Relaxed surfaces of Rh2Se3Pb3 (R-3)

Miller indices refer to the conventional cell with roughly a = 13.0 Å, c = 8.0 Å. A slab's termination, or an adsorbate's site, needn't be the most stable one. Unless it was free, the lattice is the bulk crystal's, which may come from another functional.

A (11-20) slab (24 Pb, 16 Rh and 24 Se atoms), relaxed in r2SCAN+rVV10:
64
Lattice="9.1922 0 0 0.1138 13.0394 0 0 0 27.3794" pbc="T T F"
Pb 5.706 0.063 7.77
Pb 1.802 7.872 8.062
Pb 1.601 11.503 8.089
Se 4.778 10.303 8.284
Se 8.176 7.403 8.391
Se 3.054 0.91 8.482
Se 9.009 3.428 8.526
Se 7.987 11.368 9.006
Pb 6.214 4.221 9.24
Rh 6.84 9.225 9.193
Se 3.215 4.788 9.396
Rh 2.82 9.812 9.852
Pb 9.2 1.34 10.262
Rh 6.867 0.106 10.396
Rh 7.038 6.531 10.414
Pb 4.785 7.932 10.425
Pb 0.204 5.327 10.536
Rh 2.407 6.885 10.543
Rh 2.265 12.758 10.526
Pb 4.701 11.849 10.808
Pb 3.185 2.345 11.112
Se 6.046 2.202 11.343
Pb 7.937 8.814 11.597
Se 1.549 8.867 11.652
Se 0.03 3.243 12.488
Se 6.213 5.484 12.517
Pb 3.255 5.592 12.705
Se 1.649 11.969 12.733
Pb 7.873 12.093 12.681
Se 4.754 9.812 12.804
Rh 2.28 3.22 13.518
Rh 6.907 3.23 13.548
Rh 2.399 9.809 13.832
Rh 7.026 9.819 13.861
Se 7.657 1.07 14.647
Se 4.551 3.228 14.575
Pb 1.433 0.946 14.698
Pb 6.051 7.447 14.675
Se 3.093 7.556 14.862
Se 9.276 9.796 14.891
Se 7.757 4.172 15.727
Pb 1.368 4.226 15.783
Se 3.26 10.837 16.037
Pb 6.121 10.695 16.267
Pb 4.605 1.19 16.572
Rh 6.899 6.155 16.836
Pb 9.102 7.712 16.843
Rh 7.04 0.281 16.854
Pb 4.521 5.107 16.955
Rh 2.268 6.508 16.966
Rh 2.438 12.933 16.984
Pb 0.106 11.7 17.117
Rh 6.486 3.227 17.528
Se 6.091 8.252 17.984
Pb 3.092 8.819 18.139
Rh 2.466 3.815 18.186
Se 1.319 1.672 18.373
Se 0.296 9.612 18.853
Se 6.252 12.13 18.897
Se 1.13 5.636 18.988
Se 4.528 2.737 19.096
Pb 7.705 1.536 19.29
Pb 7.504 5.167 19.317
Pb 3.6 12.976 19.609

A (11-20) slab (12 Pb, 8 Rh and 12 Se atoms), relaxed in r2SCAN+rVV10 with the first 11 atoms held:
32
Lattice="7.9442 0 0 -2.692 7.5439 0 0 0 26.2973" pbc="T T F"
Pb 1.593 4.5 11.442
Rh 1.313 1.886 11.555
Rh 3.939 5.658 11.555
Pb -1.659 6.816 11.668
Pb 5.39 0.185 12.601
Se 7.043 2.486 12.608
Se 4.35 4.415 13.713
Se -0.025 5.688 13.69
Pb 2.547 2.005 13.862
Rh 3.972 0 14.795
Rh -1.346 3.772 14.795
Pb 5.433 5.975 7.208
Se 1.982 0.64 7.301
Se 5.332 1.845 7.413
Rh 6.505 3.709 8.269
Rh 4.028 0.079 8.575
Pb 0.123 1.654 9.146
Se -0.019 5.566 9.377
Se 3.602 6.777 9.36
Pb 5.207 3.607 10.496
Se 3.544 1.33 10.578
Pb 2.719 5.516 15.726
Se 0.878 3.215 15.815
Se 5.437 1.716 15.912
Se -1.747 5.066 16.94
Pb -0.012 7.341 17.138
Rh 1.27 2.007 17.795
Pb 7.036 0.547 18.018
Rh 4.022 5.424 17.956
Pb 3.798 2.808 18.134
Pb -0.042 3.98 19.033
Se 1.907 6.134 19.024

A (02-21) slab (18 Pb, 12 Rh and 18 Se atoms), relaxed in r2SCAN+rVV10 with the first 16 atoms held:
48
Lattice="9.1922 0 0 0.0569 9.192 0 0 0 26.9096" pbc="T T F"
Pb 1.552 4.637 11.806
Pb 0.05 1.365 11.966
Se 7.736 4.605 11.985
Se 0.114 7.724 12.001
Rh 2.355 2.34 12.777
Rh 6.951 2.34 12.777
Rh 2.383 6.936 12.777
Rh 6.979 6.936 12.777
Se 6.166 0.076 13.569
Pb 4.66 3.316 13.588
Se 4.652 6.149 13.553
Pb 3.158 0.044 13.748
Se 1.582 3.13 15.046
Pb 7.941 3.166 15.071
Pb 1.422 6.14 15.079
Se 7.781 6.175 15.104
Pb 5.986 9.102 7.24
Se 3.033 0.002 7.359
Pb 4.706 5.816 7.498
Se 4.689 3.052 7.611
Rh 6.917 2.202 8.15
Rh 2.452 6.977 8.173
Rh 2.48 2.24 8.39
Rh 6.864 6.938 8.47
Se 0.046 1.51 8.92
Se 1.659 4.649 8.887
Pb 7.882 4.565 9.033
Pb 0.077 7.86 8.962
Pb 6.025 1.489 10.47
Pb 3.309 7.782 10.481
Se 3.18 1.546 10.585
Se 6.115 7.704 10.569
Pb 6.049 0.123 16.442
Se 3.061 0.007 16.601
Se 4.68 3.162 16.616
Pb 4.635 5.983 16.553
Rh 2.355 2.369 17.309
Rh 6.955 6.978 17.274
Rh 6.945 2.43 17.437
Rh 2.334 6.926 17.461
Se 9.197 1.566 18.033
Pb 9.24 8.055 18.021
Se 1.643 4.677 18.271
Pb 7.976 4.718 18.259
Se 6.177 7.866 19.501
Se 3.137 1.735 19.592
Pb 3.342 8.114 19.726
Pb 5.964 1.55 19.815

A (01-12) slab (18 Pb, 12 Rh and 18 Se atoms), relaxed in r2SCAN+rVV10 with the first 19 atoms held:
48
Lattice="7.9442 0 0 0 12.9594 0 0 0 25.9207" pbc="T T F"
Rh 3.972 0 10.982
Rh 3.972 6.48 10.982
Pb 5.39 2.195 11.167
Se 1.724 7.562 11.625
Pb 6.911 9.832 11.71
Se 3.527 4.292 12.268
Pb 0.079 5.547 12.749
Se 5.278 11.854 12.838
Rh 1.313 3.24 12.868
Se 5.293 7.585 12.898
Rh 1.313 9.72 12.868
Pb 2.547 0.933 12.987
Se 7.043 2.187 13.468
Pb 3.659 9.607 14.026
Se 0.902 11.877 14.111
Pb 5.181 4.285 14.569
Rh 6.598 0 14.754
Rh 6.598 6.48 14.754
Pb 0.071 8.674 14.939
Se 6.481 1.502 7.462
Pb 3.922 3.332 7.82
Se 0.516 11.213 8.651
Rh 0.194 0.706 8.936
Rh 6.415 3.314 9.048
Pb 5.628 12.222 8.981
Pb 0.141 7.426 9.141
Se 2.677 1.072 9.22
Se 2.566 5.437 9.197
Rh 6.503 9.663 9.195
Se 4.362 8.569 9.51
Pb 0.916 3.138 10.238
Se 6.201 5.481 10.225
Pb 2.56 10.688 10.619
Se 4.365 0.975 15.377
Pb 1.576 3.342 15.602
Se 6.283 10.799 16.122
Pb 2.631 11.96 16.487
Se 7.6 1.287 16.629
Rh 4.092 3.026 16.647
Se 7.862 5.424 16.601
Rh 4.102 9.788 16.585
Pb 5.036 7.311 16.745
Se 1.9 8.777 17.19
Se 3.841 5.163 17.94
Rh 1.012 0.175 18.149
Pb 6.323 3.621 18.204
Pb 0.115 10.613 18.401
Pb 2.939 1.806 18.661

A (10-11) slab (12 Pb, 8 Rh and 12 Se atoms), relaxed in r2SCAN+rVV10 with the first 11 atoms held:
32
Lattice="7.9442 0 0 -2.6261 7.4976 0 0 0 26.5634" pbc="T T F"
Rh 6.598 3.702 11.57
Rh 1.313 7.451 11.57
Pb 3.659 6.771 12.514
Se -0.04 1.814 12.618
Pb 0.071 5.506 12.834
Se 3.528 1.193 13.73
Pb 5.173 3.5 13.772
Rh 1.28 1.805 14.83
Se 1.725 4.342 14.818
Rh 3.939 5.554 14.83
Se -1.791 6.765 14.841
Pb 0.005 7.203 7.205
Se 6.117 5.059 7.415
Se 7.078 0.551 8.211
Se 3.38 3.092 8.31
Rh 1.277 1.744 8.356
Rh 4.048 5.617 8.622
Pb 0.012 3.908 9.25
Se 1.716 6.207 9.441
Pb 5.191 1.887 10.073
Pb 1.572 0.585 10.626
Se 5.305 5.555 10.639
Pb 5.265 0.114 15.846
Se 7.018 2.339 15.871
Pb -0.13 5.571 16.879
Se 2.452 1.944 17.071
Pb 4.202 4.406 17.269
Rh 6.665 3.455 17.934
Rh 3.758 0.122 17.961
Se 2.402 5.75 19.015
Pb 5.23 1.818 19.316
Pb 1.048 3.165 19.255
